Hf4Zn2Ga5 (P2/m)

Hf4Zn2Ga5 was derived from Zr4Zn2In5 (P2/m; itself a constructed crystal) by replacing Zr by Hf, then replacing In by Ga.

Structure relaxed by r2SCAN in a DFT program. Relaxed separately: the hybrid HSE06, PBEsol and the machine-learned potential SevenNet-l3i5.

Computing times, on virtual CPUs of a shared AMD EPYC server
Method | k-points | One run
r2SCAN | 4×10×3 | 70 s on 1 CPU
PBEsol | 4×10×3 | 39 s on 1 CPU
r2SCAN+SOC | 4×10×3 | 84 s on 4 CPUs
HSE06 | 4×10×3 | 60 s on 6 CPUs
HISS | 4×10×3 | 66 s on 6 CPUs
SevenNet-l3i5 | n/a | under 1 s on 1 CPU
One run is the wall time to compute the 11-atom cell from scratch, at fixed geometry with those k-points, plus any analysis of its bands, orbitals and charges, which differs between methods.

HSE06 tends to make a metal's bands too wide and its moments too large, so a GGA is often nearer to measurement. The density of states is a broadened average over interpolated bands, and can be 20% or more from the value at the Fermi level itself.

The crystal is monoclinic (P2/m). Its primitive cell in POSCAR format:
Hf4Zn2Ga5
1.0
6.9319 0 -0.0542
0 3.0398 0
-0.6628 0 9.0265
Zn Hf Ga
2 4 5
Direct
0.4413 0.5 0.3668
0.5587 0.5 0.6332
0.2196 0 0.5576
0.7804 0 0.4424
0.3331 0 0.1119
0.6669 0 0.8881
0 0.5 0
0.0711 0.5 0.2963
0.9289 0.5 0.7037
0.3081 0.5 0.8346
0.6919 0.5 0.1654

Property | r2SCAN | HSE06 | PBEsol | SevenNet-l3i5
Formation energy (eV/atom) | −0.403 | −0.394 | −0.403 | −0.371
Volume per atom (Å³) | 17.28 | 17.58 | 16.97 | 17.75
Bulk modulus (GPa) | n/a | n/a | n/a | 107
Density of states within 0.4 eV of E_F (states/eV per atom) | 0.38 | 0.31 | 0.43 | n/a
Highest phonon at Γ (cm⁻¹) | n/a | n/a | 246 | 244

It has no band gap in r2SCAN, and the states at the Fermi level are mainly Hf d and Ga p. It has none in HSE06 or HISS either.

At 0 K, PBEsol finds no imaginary vibration at the zone centre, though SevenNet-l3i5 finds it unstable, with imaginary vibration in a supercell of 44 atoms (down to 32i cm⁻¹).